Relaxed structures from a DFT study of Bi on Ga's site in free-standing monolayer GaS

They can include metastable forms and reference structures, such as a clean host or a free molecule. Learned potentials proposed many of the starting structures, and made any amorphous part.

A slab (BiGa71S72), relaxed in HSE06:
144
Lattice="21.5908 0 0 -10.7954 18.6982 0 0 0 21" pbc="T T F"
S 7.188 2.083 8.089
S 10.797 2.082 8.068
S 14.407 2.083 8.09
S -1.794 5.183 8.127
S 1.798 5.183 8.127
S 5.397 5.183 8.089
S 8.998 5.195 8.066
S 12.597 5.195 8.066
S 16.197 5.184 8.09
S -3.595 8.312 8.062
S 0.002 8.3 8.093
S 3.599 8.312 8.062
S 7.202 8.31 8.068
S 10.797 8.312 8.066
S 14.393 8.31 8.068
S -5.394 11.429 8.062
S -1.798 11.428 8.072
S 1.802 11.428 8.072
S 5.399 11.43 8.063
S 9.007 11.435 8.09
S 12.588 11.435 8.09
S -3.606 14.55 8.093
S 0.002 14.545 8.072
S 3.61 14.55 8.094
S -7.203 14.553 8.127
S 7.208 14.553 8.128
S -5.408 17.663 8.127
S -1.798 17.659 8.062
S 1.803 17.659 8.063
S 5.412 17.664 8.128
S 3.582 2.068 8.17
S 18.012 2.069 8.17
S 10.798 14.565 8.17
S 0.001 2.037 8.3
S -9.031 17.681 8.3
S 9.034 17.681 8.298
Ga 10.798 0.002 9.126
Ga 8.999 3.121 9.138
Ga 12.596 3.121 9.138
Ga -3.608 6.247 9.15
Ga 3.612 6.246 9.15
Ga 7.202 6.232 9.138
Ga 10.797 6.234 9.132
Ga 14.392 6.233 9.139
Ga -5.396 9.35 9.126
Ga 9.001 9.347 9.138
Ga 12.594 9.348 9.138
Ga -1.802 9.35 9.141
Ga 1.806 9.35 9.141
Ga 5.4 9.35 9.126
Ga -7.19 12.45 9.15
Ga -3.599 12.463 9.141
Ga 0.002 12.467 9.136
Ga 3.603 12.463 9.141
Ga -1.795 15.587 9.141
Ga 1.799 15.587 9.141
Ga 7.215 0.005 9.15
Ga 14.38 0.005 9.151
Ga 5.402 3.119 9.184
Ga 16.192 3.119 9.185
Ga 0.002 6.235 9.188
Ga 7.194 12.451 9.151
Ga 10.797 12.463 9.185
Ga -5.394 15.582 9.188
Ga 5.399 15.582 9.187
Ga 3.628 0.003 9.255
Ga 17.968 0.004 9.254
Ga -1.814 3.141 9.255
Ga 1.817 3.14 9.255
Ga -8.982 15.557 9.255
Ga 8.987 15.558 9.254
Ga 0.002 0.001 9.468
Ga 7.267 0.004 11.608
Ga 10.798 0.003 11.587
Ga 14.329 0.005 11.609
Ga 5.409 3.123 11.647
Ga 9.003 3.126 11.599
Ga 12.59 3.126 11.6
Ga 16.184 3.124 11.648
Ga 7.209 6.234 11.599
Ga 10.797 6.234 11.593
Ga 14.386 6.235 11.6
Ga -3.634 6.292 11.607
Ga 3.637 6.291 11.607
Ga -5.397 9.35 11.587
Ga 9.002 9.341 11.6
Ga 12.592 9.341 11.6
Ga -1.804 9.362 11.603
Ga 1.808 9.362 11.603
Ga 5.401 9.35 11.587
Ga -7.163 12.405 11.607
Ga 7.169 12.407 11.609
Ga -3.59 12.455 11.603
Ga 0.003 12.467 11.597
Ga 3.595 12.456 11.603
Ga 10.798 12.454 11.648
Ga -1.784 15.583 11.603
Ga 1.789 15.583 11.603
Ga -1.845 3.242 11.704
Ga 1.847 3.24 11.704
Ga 0.002 6.269 11.652
Ga -8.911 15.48 11.703
Ga 8.918 15.481 11.703
Ga -5.366 15.565 11.652
Ga 5.371 15.566 11.651
Ga -7.066 18.678 11.704
Ga 7.071 18.681 11.703
Bi 0.002 0.001 12.384
S 3.617 2.089 12.746
S 7.223 2.082 12.682
S 10.797 2.079 12.659
S 14.371 2.082 12.683
S 17.976 2.09 12.747
S 5.414 5.215 12.682
S 9.005 5.199 12.667
S 12.589 5.199 12.667
S 16.18 5.216 12.683
S -1.858 5.326 12.722
S 1.861 5.325 12.722
S -3.612 8.349 12.679
S 3.616 8.349 12.678
S 7.199 8.311 12.659
S 10.797 8.303 12.667
S 14.396 8.311 12.659
S 0.002 8.353 12.681
S -5.371 11.395 12.679
S -1.79 11.432 12.669
S 1.795 11.432 12.669
S 5.376 11.396 12.679
S 8.988 11.404 12.683
S 12.607 11.404 12.683
S -7.112 14.426 12.722
S 7.119 14.429 12.723
S -3.56 14.524 12.681
S 0.003 14.537 12.669
S 3.566 14.524 12.681
S 10.798 14.523 12.747
S -5.254 17.648 12.722
S 5.26 17.648 12.723
S -1.757 17.655 12.678
S 1.762 17.656 12.679
S 0 2.611 12.937
S -8.535 17.392 12.937
S 8.542 17.397 12.938

A slab (BiGa71S72), relaxed in HSE06:
144
Lattice="21.5908 0 0 -10.7954 18.6982 0 0 0 21" pbc="T T F"
S 7.187 2.081 8.09
S 10.796 2.081 8.069
S 14.405 2.081 8.09
S -1.795 5.182 8.128
S 1.796 5.182 8.128
S 5.396 5.182 8.09
S 8.996 5.194 8.067
S 12.595 5.194 8.067
S 16.195 5.182 8.09
S -3.596 8.31 8.062
S 0 8.299 8.093
S 3.597 8.31 8.063
S 7.201 8.308 8.069
S 10.796 8.31 8.067
S 14.391 8.308 8.068
S -5.396 11.428 8.062
S -1.799 11.426 8.072
S 1.8 11.426 8.072
S 5.397 11.428 8.063
S 9.005 11.434 8.09
S 12.586 11.434 8.09
S -3.608 14.548 8.093
S 0 14.544 8.072
S 3.608 14.548 8.093
S -7.205 14.552 8.128
S 7.206 14.552 8.128
S -5.409 17.662 8.128
S -1.799 17.658 8.063
S 1.801 17.658 8.063
S 5.41 17.662 8.128
S 3.581 2.067 8.171
S 18.011 2.067 8.17
S 10.796 14.564 8.171
S 0 2.035 8.3
S -9.032 17.68 8.3
S 9.033 17.68 8.3
Ga 10.796 0 9.127
Ga 8.997 3.12 9.139
Ga 12.594 3.12 9.139
Ga 7.201 6.231 9.139
Ga 10.796 6.233 9.132
Ga 14.391 6.231 9.139
Ga -5.398 9.349 9.126
Ga -1.803 9.349 9.141
Ga 1.804 9.349 9.141
Ga 5.399 9.349 9.127
Ga 8.999 9.346 9.139
Ga 12.592 9.346 9.139
Ga -3.6 12.461 9.141
Ga 0 12.465 9.136
Ga 3.601 12.461 9.141
Ga -1.797 15.586 9.141
Ga 1.797 15.586 9.141
Ga 7.214 0.003 9.151
Ga 14.378 0.004 9.151
Ga 5.401 3.118 9.185
Ga 16.19 3.118 9.185
Ga 0 6.235 9.187
Ga 3.61 6.245 9.151
Ga 17.981 6.245 9.15
Ga 7.192 12.449 9.151
Ga 14.4 12.449 9.15
Ga 10.796 12.462 9.185
Ga -5.396 15.581 9.188
Ga 5.396 15.581 9.187
Ga 3.627 0.002 9.255
Ga 17.966 0.002 9.254
Ga 1.815 3.139 9.255
Ga 19.776 3.139 9.254
Ga -8.984 15.556 9.255
Ga 8.985 15.557 9.254
Ga 0 0 9.468
Ga 7.266 0.003 11.608
Ga 10.796 0.001 11.588
Ga 14.327 0.003 11.608
Ga 5.408 3.122 11.649
Ga 9.002 3.124 11.6
Ga 12.589 3.125 11.6
Ga 16.183 3.123 11.648
Ga 7.207 6.233 11.6
Ga 10.796 6.233 11.594
Ga 14.384 6.233 11.6
Ga 3.635 6.289 11.609
Ga 17.956 6.29 11.608
Ga -5.399 9.348 11.587
Ga 5.4 9.348 11.588
Ga 9.001 9.34 11.6
Ga 12.591 9.34 11.6
Ga -1.805 9.36 11.603
Ga 1.806 9.36 11.603
Ga 7.167 12.406 11.609
Ga 14.426 12.404 11.608
Ga -3.592 12.454 11.603
Ga 0 12.465 11.597
Ga 3.592 12.454 11.603
Ga 10.796 12.453 11.649
Ga -1.786 15.582 11.603
Ga 1.787 15.582 11.603
Ga -1.846 3.239 11.703
Ga 1.845 3.238 11.704
Ga 0 6.267 11.651
Ga -8.912 15.479 11.703
Ga 8.915 15.481 11.704
Ga -5.367 15.564 11.652
Ga 5.368 15.564 11.651
Ga -7.067 18.676 11.704
Ga 7.068 18.678 11.703
Bi 0.003 0 12.385
S 3.616 2.087 12.746
S 7.222 2.08 12.683
S 10.796 2.078 12.659
S 14.369 2.081 12.683
S 17.975 2.088 12.746
S 5.413 5.214 12.684
S 9.004 5.198 12.668
S 12.588 5.198 12.667
S 16.178 5.214 12.683
S -1.859 5.323 12.722
S 1.859 5.323 12.723
S -3.614 8.348 12.678
S 3.614 8.348 12.679
S 7.198 8.31 12.66
S 10.796 8.302 12.668
S 14.394 8.31 12.659
S 0 8.352 12.681
S -5.372 11.394 12.679
S -1.792 11.43 12.668
S 1.793 11.43 12.669
S 5.374 11.395 12.679
S 8.987 11.403 12.684
S 12.605 11.403 12.683
S -7.114 14.425 12.722
S 7.116 14.428 12.722
S -3.562 14.522 12.681
S 0 14.535 12.669
S 3.563 14.522 12.681
S 10.796 14.523 12.746
S -5.255 17.646 12.722
S 5.257 17.646 12.722
S -1.758 17.654 12.679
S 1.76 17.654 12.679
S -0.001 2.607 12.937
S -8.534 17.392 12.938
S 8.54 17.397 12.937

A slab (BiGa71S72, charge -1, net moment 1 μB), relaxed in HSE06:
144
Lattice="21.5908 0 0 -10.7954 18.6982 0 0 0 21" pbc="T T F"
S -8.859 17.564 7.737
S 8.902 17.589 7.819
S 12.6 11.399 7.95
S -7.16 14.497 7.947
S 7.174 2.08 8.028
S 10.799 2.076 8.021
S 14.423 2.079 8.04
S 5.379 5.173 8.032
S 8.99 5.179 8.008
S 12.604 5.177 8.012
S 16.212 5.168 8.04
S -3.58 8.29 8.007
S 0 8.286 8.049
S 3.583 8.295 8.008
S 7.186 8.287 7.991
S 10.796 8.284 7.979
S 14.406 8.284 7.994
S -5.377 11.401 7.967
S -1.79 11.415 8.002
S 1.796 11.418 8.005
S 5.382 11.41 7.971
S 8.988 11.4 7.952
S -3.582 14.538 7.979
S 0.006 14.546 7.999
S 3.596 14.544 7.994
S 7.179 14.517 7.986
S 10.781 14.526 7.97
S -5.388 17.666 8.005
S -1.795 17.666 8.005
S 1.811 17.665 8.012
S -0.007 2.06 8.12
S 1.78 5.153 8.143
S 5.42 17.672 8.056
S 3.53 2.094 8.152
S 18.056 2.083 8.178
S -1.78 5.141 8.176
Ga 10.849 18.454 8.779
Ga 8.993 9.333 9.037
Ga 12.597 9.332 9.037
Ga 7.191 12.439 9.033
Ga 10.794 12.44 9.013
Ga 14.404 12.433 9.02
Ga -3.596 12.46 9.047
Ga -8.969 15.578 8.962
Ga -5.391 15.575 9.037
Ga 8.978 15.598 9.039
Ga 14.405 0 9.1
Ga 5.381 3.11 9.134
Ga 8.986 3.106 9.082
Ga 12.609 3.106 9.089
Ga 3.594 6.23 9.114
Ga 7.184 6.215 9.075
Ga 10.796 6.216 9.063
Ga 14.407 6.213 9.08
Ga 17.989 6.231 9.122
Ga -5.385 9.334 9.053
Ga -1.796 9.341 9.088
Ga 1.799 9.343 9.088
Ga 5.388 9.34 9.052
Ga 0.002 12.467 9.065
Ga 3.601 12.464 9.055
Ga -1.796 15.583 9.06
Ga 1.806 15.584 9.069
Ga 5.4 15.573 9.074
Ga -7.252 18.652 9.069
Ga -3.601 18.696 9.081
Ga 0.006 18.693 9.078
Ga 7.27 18.655 9.143
Ga 16.21 3.108 9.152
Ga 0.009 6.235 9.192
Ga -1.738 3.071 9.327
Ga 1.732 3.077 9.315
Bi 0.156 0.341 11.397
Ga 12.599 15.561 11.43
Ga 7.192 -0.001 11.54
Ga 8.988 3.108 11.544
Ga 7.193 6.224 11.536
Ga 10.795 6.223 11.523
Ga 14.397 6.224 11.542
Ga 8.998 9.342 11.498
Ga 12.592 9.342 11.497
Ga -5.406 9.372 11.513
Ga 5.405 9.372 11.512
Ga 7.195 12.45 11.489
Ga 10.79 12.444 11.469
Ga 14.393 12.448 11.478
Ga -3.607 12.478 11.509
Ga -0.001 12.483 11.525
Ga 3.606 12.478 11.518
Ga -5.402 15.58 11.498
Ga -1.803 15.588 11.522
Ga 1.803 15.588 11.531
Ga 5.404 15.573 11.533
Ga 8.977 15.63 11.516
Ga -7.247 18.67 11.539
Ga 0 18.693 11.539
Ga 14.395 -0.001 11.556
Ga 5.376 3.115 11.591
Ga 12.605 3.108 11.551
Ga 16.218 3.112 11.609
Ga -3.636 6.306 11.571
Ga 3.625 6.299 11.566
Ga -1.808 9.379 11.551
Ga 1.807 9.378 11.551
Ga 7.278 18.637 11.629
Ga 0.01 6.295 11.65
Ga -1.705 3.198 11.838
Ga 1.693 3.191 11.813
S 12.59 11.419 12.549
S -7.199 14.512 12.527
S 10.802 14.521 12.493
S 3.596 2.045 12.64
S 7.201 2.07 12.623
S 10.794 2.073 12.603
S 14.387 2.072 12.638
S 5.409 5.211 12.632
S 9 5.193 12.598
S 12.588 5.194 12.602
S 16.18 5.214 12.643
S 7.203 8.317 12.574
S 10.795 8.307 12.571
S 14.387 8.32 12.576
S -3.63 8.386 12.624
S 3.629 8.381 12.617
S -5.409 11.443 12.573
S 5.405 11.436 12.579
S 9 11.415 12.555
S -1.809 11.465 12.592
S 1.804 11.463 12.594
S -3.605 14.548 12.576
S 3.595 14.543 12.595
S 7.195 14.495 12.555
S -0.004 14.556 12.591
S -5.392 17.642 12.581
S 5.378 17.644 12.602
S -1.799 17.656 12.599
S 1.791 17.656 12.609
S 17.995 2.054 12.672
S -1.87 5.372 12.689
S 1.872 5.371 12.705
S -0.001 8.402 12.651
S -8.935 17.511 12.654
S 8.887 17.507 12.794
S -0.005 2.72 13.263

A slab (BiGa71S72, charge -1, net moment 1 μB), relaxed in HSE06:
144
Lattice="21.5908 0 0 -10.7954 18.6982 0 0 0 21" pbc="T T F"
S 10.782 2.076 8.028
S 14.397 2.077 8.032
S 8.979 5.184 8.026
S 12.582 5.186 8.011
S 16.187 5.178 8.018
S -3.597 8.315 7.988
S 0.002 8.303 8.037
S 3.594 8.305 8.024
S 7.188 8.299 8.026
S 10.783 8.301 8.008
S 14.385 8.303 8
S -5.392 11.424 7.985
S -1.795 11.428 8.014
S 1.804 11.428 8.024
S 5.397 11.428 8.018
S 8.996 11.427 8.026
S 12.579 11.427 8.012
S -3.602 14.549 8.032
S 0.004 14.547 8.023
S 3.609 14.55 8.038
S 8.974 17.647 8.048
S -1.806 17.66 8.024
S 1.801 17.659 8.02
S -0.012 2.093 8.104
S 7.165 2.077 8.061
S 18.01 2.062 8.135
S -1.802 5.19 8.081
S 1.792 5.171 8.106
S 5.38 5.168 8.061
S -7.198 14.539 8.065
S 7.211 14.553 8.089
S 10.787 14.563 8.12
S -8.983 17.639 8.086
S -5.419 17.665 8.097
S 5.415 17.669 8.093
S 3.552 2.055 8.186
Ga 14.387 0.004 9.108
Ga 8.979 3.109 9.101
Ga 12.59 3.112 9.087
Ga 16.188 3.114 9.127
Ga -0.002 6.235 9.143
Ga 3.595 6.236 9.122
Ga 7.182 6.221 9.101
Ga 10.784 6.225 9.079
Ga 14.387 6.225 9.072
Ga 17.971 6.248 9.081
Ga -5.399 9.348 9.052
Ga -1.804 9.347 9.078
Ga 1.801 9.349 9.094
Ga 8.99 9.347 9.083
Ga 12.585 9.345 9.068
Ga 5.391 9.351 9.085
Ga 14.397 12.439 9.074
Ga -3.603 12.462 9.075
Ga 0.003 12.468 9.083
Ga 3.604 12.468 9.092
Ga 7.196 12.457 9.104
Ga 10.79 12.461 9.117
Ga -5.397 15.578 9.132
Ga -1.799 15.584 9.091
Ga 1.804 15.586 9.093
Ga 5.401 15.584 9.14
Ga -3.598 18.694 9.12
Ga -0.001 18.692 9.086
Ga -1.788 3.123 9.196
Ga 1.748 3.102 9.249
Ga 5.377 3.105 9.174
Ga -8.984 15.584 9.173
Ga 8.99 15.622 9.198
Ga -7.234 18.662 9.234
Ga 7.231 18.672 9.205
Ga 10.781 18.678 9.179
Ga 12.589 3.116 11.548
Ga 10.785 6.227 11.539
Ga 14.38 6.228 11.532
Ga 17.939 6.305 11.533
Ga 8.992 9.344 11.544
Ga 12.584 9.339 11.529
Ga 16.189 9.349 11.512
Ga -1.808 9.361 11.541
Ga 5.396 9.36 11.545
Ga 14.427 12.387 11.527
Ga -3.595 12.454 11.538
Ga 0.004 12.469 11.542
Ga 0.007 18.692 11.547
Ga 14.365 0.002 11.563
Ga 5.38 3.107 11.634
Ga 8.986 3.113 11.562
Ga 16.184 3.117 11.585
Ga 7.189 6.226 11.562
Ga -0.006 6.27 11.604
Ga 3.615 6.283 11.577
Ga 1.803 9.364 11.556
Ga 7.183 12.439 11.559
Ga 3.601 12.468 11.555
Ga 10.79 12.455 11.575
Ga -8.917 15.49 11.636
Ga -5.371 15.559 11.594
Ga -1.786 15.579 11.554
Ga 1.802 15.584 11.556
Ga 5.392 15.578 11.601
Ga -3.551 18.689 11.576
Ga -1.83 3.233 11.662
Ga 1.746 3.175 11.714
Ga 8.957 15.624 11.672
Ga -7.173 18.631 11.697
Ga 7.215 18.643 11.68
Bi 0.301 0.185 11.957
S 10.793 2.074 12.612
S 14.369 2.084 12.633
S 8.996 5.194 12.62
S 12.582 5.197 12.606
S 16.17 5.218 12.616
S -1.889 5.351 12.641
S 7.194 8.311 12.61
S 10.791 8.299 12.604
S 14.389 8.309 12.583
S -3.625 8.358 12.612
S -0.007 8.364 12.63
S 3.611 8.357 12.634
S -5.373 11.386 12.609
S -1.794 11.433 12.604
S 1.797 11.439 12.616
S 5.385 11.414 12.627
S 8.989 11.402 12.627
S 12.603 11.396 12.609
S -7.112 14.394 12.632
S -3.561 14.513 12.624
S 0.007 14.537 12.616
S 3.578 14.532 12.635
S 7.157 14.469 12.646
S -1.757 17.648 12.633
S 1.78 17.655 12.629
S 5.315 17.66 12.65
S 3.59 2.071 12.709
S 7.214 2.07 12.654
S 17.967 2.095 12.662
S 5.401 5.214 12.654
S 1.841 5.328 12.679
S 10.799 14.511 12.652
S -5.271 17.628 12.672
S -0.091 2.67 13.015
S -8.558 17.295 12.976
S 8.689 17.477 12.963

A slab (BiGa71S72, charge -1, net moment 1 μB), relaxed in HSE06:
144
Lattice="21.5908 0 0 -10.7954 18.6982 0 0 0 21" pbc="T T F"
S -0.017 2.237 7.745
S 8.887 17.616 7.82
S 14.365 2.084 7.946
S -1.822 5.247 7.943
S 16.169 5.212 7.944
S 7.167 2.073 8.025
S 10.767 2.08 7.984
S 17.969 2.074 7.968
S 1.807 5.197 8.001
S 5.385 5.173 8.023
S 8.977 5.197 8.001
S 12.57 5.207 7.971
S -3.612 8.34 7.959
S 0.002 8.327 7.974
S 3.603 8.311 7.999
S 7.194 8.315 8.015
S 10.782 8.326 8.004
S 14.374 8.334 7.986
S -1.806 11.44 7.994
S 1.803 11.431 7.992
S 5.406 11.434 8.006
S -5.408 11.452 7.998
S 9.009 11.452 8.034
S 12.578 11.457 8.032
S -0.01 14.545 7.997
S 3.597 14.54 7.988
S -3.622 14.556 8.04
S -1.822 17.654 7.999
S 1.775 17.655 7.965
S 5.364 17.657 7.982
S 3.575 2.012 8.149
S 7.217 14.556 8.052
S -9.017 17.663 8.118
S -5.446 17.664 8.137
S -7.236 14.586 8.168
S 10.828 14.597 8.172
Ga 21.405 0.162 8.792
Ga 14.366 0.008 9.027
Ga -1.792 3.141 8.963
Ga 12.577 3.122 9.03
Ga 16.167 3.128 9.009
Ga -0.006 6.242 9.032
Ga 14.377 6.244 9.029
Ga 17.967 6.257 9.014
Ga -5.406 9.367 9.044
Ga -1.805 9.354 9.04
Ga 1.797 15.585 9.049
Ga -0.015 18.694 9.044
Ga 7.198 18.675 9.036
Ga 7.191 -0.001 9.106
Ga 1.729 3.093 9.069
Ga 5.381 3.105 9.129
Ga 8.972 3.115 9.068
Ga 3.592 6.232 9.076
Ga 7.181 6.23 9.076
Ga 10.779 6.242 9.056
Ga 1.799 9.351 9.054
Ga 5.394 9.357 9.072
Ga 8.991 9.367 9.082
Ga 12.581 9.371 9.072
Ga -3.606 12.472 9.079
Ga 0 12.467 9.058
Ga 3.601 12.47 9.063
Ga 7.2 12.475 9.095
Ga 10.794 12.485 9.146
Ga 14.389 12.462 9.113
Ga -1.807 15.585 9.079
Ga 5.389 15.589 9.069
Ga 8.992 15.667 9.14
Ga -5.394 15.589 9.183
Ga -9.007 15.656 9.319
Ga -7.265 18.661 9.311
Ga 19.771 3.133 11.43
Bi -10.429 18.661 11.414
Ga 14.375 0.006 11.483
Ga 1.749 3.09 11.538
Ga 8.985 3.118 11.529
Ga 12.586 3.122 11.491
Ga 16.169 3.122 11.464
Ga -0.007 6.231 11.493
Ga 3.593 6.231 11.535
Ga 7.184 6.231 11.538
Ga 10.785 6.238 11.516
Ga 14.383 6.235 11.49
Ga 17.973 6.242 11.472
Ga -5.385 9.33 11.504
Ga -1.795 9.336 11.501
Ga 1.8 9.343 11.516
Ga 5.391 9.352 11.533
Ga 8.992 9.362 11.544
Ga 12.586 9.357 11.534
Ga -3.58 12.444 11.542
Ga 0.013 12.456 11.518
Ga 3.602 12.466 11.525
Ga -1.772 15.574 11.542
Ga 1.811 15.583 11.511
Ga 5.39 15.591 11.529
Ga 0.021 18.694 11.504
Ga 7.223 18.658 11.514
Ga 5.385 3.099 11.586
Ga -7.154 12.394 11.561
Ga 7.194 12.467 11.551
Ga 10.801 12.49 11.602
Ga -5.341 15.559 11.641
Ga 8.98 15.682 11.625
Ga -3.528 18.689 11.558
Ga -8.88 15.619 11.829
Ga -7.183 18.571 11.807
S 14.382 2.087 12.549
S 17.972 2.095 12.491
S -1.832 5.211 12.523
S 16.181 5.196 12.543
S 3.57 2.092 12.637
S 7.216 2.079 12.625
S 10.801 2.079 12.567
S 1.785 5.211 12.577
S 5.392 5.203 12.617
S 8.995 5.198 12.592
S 12.59 5.196 12.563
S -3.593 8.294 12.566
S -0.002 8.304 12.57
S 3.593 8.313 12.594
S 7.19 8.312 12.597
S 10.791 8.305 12.595
S 14.396 8.301 12.568
S -5.35 11.361 12.615
S -1.774 11.4 12.583
S 1.805 11.418 12.584
S 5.387 11.421 12.604
S 8.986 11.423 12.631
S 12.603 11.405 12.635
S -3.521 14.496 12.642
S 0.03 14.529 12.586
S 3.592 14.54 12.589
S 7.17 14.533 12.598
S -1.724 17.65 12.61
S 1.807 17.662 12.573
S 5.349 17.681 12.551
S -0.101 2.214 12.655
S -7.079 14.391 12.68
S 10.775 14.557 12.667
S -5.207 17.634 12.697
S 8.797 17.637 12.795
S -8.437 17.329 13.255

A slab (BiGa71S72, charge -2), relaxed in HSE06:
144
Lattice="21.5908 0 0 -10.7954 18.6982 0 0 0 21" pbc="T T F"
S 10.789 2.075 7.946
S -0.013 2.152 7.912
S 8.985 5.189 7.943
S 12.586 5.19 7.932
S 16.19 5.178 7.941
S -3.596 8.321 7.91
S 3.601 8.314 7.944
S 7.194 8.309 7.95
S 10.787 8.31 7.937
S 14.387 8.31 7.93
S -5.391 11.429 7.915
S -1.792 11.433 7.941
S 5.404 11.439 7.95
S 8.958 17.638 7.943
S -1.798 17.658 7.944
S 1.809 17.657 7.945
S 7.171 2.076 7.976
S 14.402 2.076 7.952
S -1.805 5.202 7.991
S 1.8 5.192 7.99
S 5.385 5.172 7.975
S 0.005 8.312 7.952
S 1.811 11.434 7.951
S 9.003 11.44 7.964
S 12.577 11.439 7.952
S -7.201 14.544 8.02
S -3.599 14.548 7.96
S 0.011 14.548 7.952
S 3.62 14.555 7.976
S -8.952 17.619 7.954
S -5.404 17.659 8.005
S 3.558 2.048 8.103
S 18.011 2.043 8.081
S 7.229 14.568 8.073
S 10.782 14.584 8.107
S 5.43 17.672 8.064
Ga 0.007 0.033 9.006
Ga 14.39 0.006 9.043
Ga 8.98 3.108 9.016
Ga 12.598 3.11 9.006
Ga 0.01 6.233 9.05
Ga 3.589 6.234 9.037
Ga 7.182 6.225 9.017
Ga 10.786 6.229 9
Ga 14.393 6.226 8.995
Ga 17.977 6.25 9.001
Ga -1.799 9.348 9
Ga 1.805 9.35 9.014
Ga -5.393 9.354 8.98
Ga 5.393 9.358 9.01
Ga 8.993 9.359 9.013
Ga 12.587 9.356 9
Ga 14.4 12.447 9.014
Ga -3.6 12.467 9.005
Ga 0.007 12.469 9.01
Ga 3.61 12.474 9.027
Ga -1.797 15.585 9.017
Ga 1.812 15.587 9.025
Ga -3.603 18.689 9.041
Ga 0.003 18.689 9.007
Ga -1.765 3.119 9.094
Ga 1.734 3.097 9.143
Ga 5.375 3.103 9.09
Ga 16.194 3.109 9.055
Ga 7.202 12.462 9.052
Ga 10.791 12.475 9.072
Ga -8.98 15.62 9.138
Ga -5.392 15.592 9.068
Ga 5.405 15.587 9.105
Ga 9.001 15.677 9.201
Ga -7.246 18.652 9.171
Ga 7.275 18.657 9.188
Ga -5.392 9.349 11.44
Ga 14.357 0 11.494
Ga 5.392 3.112 11.549
Ga 8.99 3.111 11.475
Ga 12.595 3.114 11.467
Ga 16.19 3.108 11.511
Ga 0.021 6.243 11.513
Ga 7.188 6.231 11.476
Ga 10.788 6.229 11.459
Ga 14.388 6.228 11.455
Ga 3.592 6.256 11.495
Ga 17.951 6.296 11.452
Ga 12.587 9.348 11.461
Ga -1.799 9.353 11.463
Ga 1.804 9.354 11.477
Ga 5.39 9.353 11.47
Ga 8.995 9.354 11.474
Ga 7.179 12.436 11.503
Ga 14.432 12.392 11.464
Ga -3.592 12.459 11.468
Ga 0.006 12.467 11.469
Ga 3.601 12.466 11.491
Ga 10.788 12.473 11.528
Ga -5.371 15.592 11.531
Ga -1.789 15.581 11.48
Ga 1.802 15.583 11.489
Ga -3.574 18.68 11.498
Ga 0.002 18.689 11.466
Ga 1.728 3.034 11.597
Ga -1.814 3.204 11.566
Ga -8.915 15.537 11.616
Ga 5.391 15.58 11.564
Ga -7.297 18.666 11.63
Bi 0.422 0.224 11.709
Ga 8.955 15.706 11.697
Ga 7.279 18.603 11.683
S 10.797 2.076 12.527
S 8.999 5.196 12.533
S 12.585 5.198 12.524
S 16.175 5.218 12.536
S -1.874 5.336 12.54
S -0.003 8.348 12.543
S 3.607 8.341 12.549
S 7.196 8.312 12.531
S 10.794 8.299 12.528
S 14.394 8.309 12.507
S -3.616 8.351 12.534
S -5.364 11.382 12.54
S -1.79 11.427 12.527
S 1.795 11.43 12.541
S 12.608 11.397 12.548
S 0.005 14.534 12.542
S 3.627 2.098 12.639
S 7.228 2.073 12.566
S 14.367 2.087 12.56
S 17.972 2.103 12.582
S 5.408 5.222 12.565
S 1.836 5.283 12.58
S 5.377 11.399 12.561
S 8.99 11.399 12.571
S -7.098 14.395 12.558
S 7.146 14.449 12.59
S -3.557 14.516 12.552
S 3.566 14.524 12.579
S 10.804 14.517 12.605
S -5.282 17.646 12.595
S -1.76 17.651 12.551
S 1.767 17.656 12.558
S 5.288 17.668 12.583
S -0.112 2.611 12.928
S -8.535 17.28 12.999
S 8.57 17.424 13.09
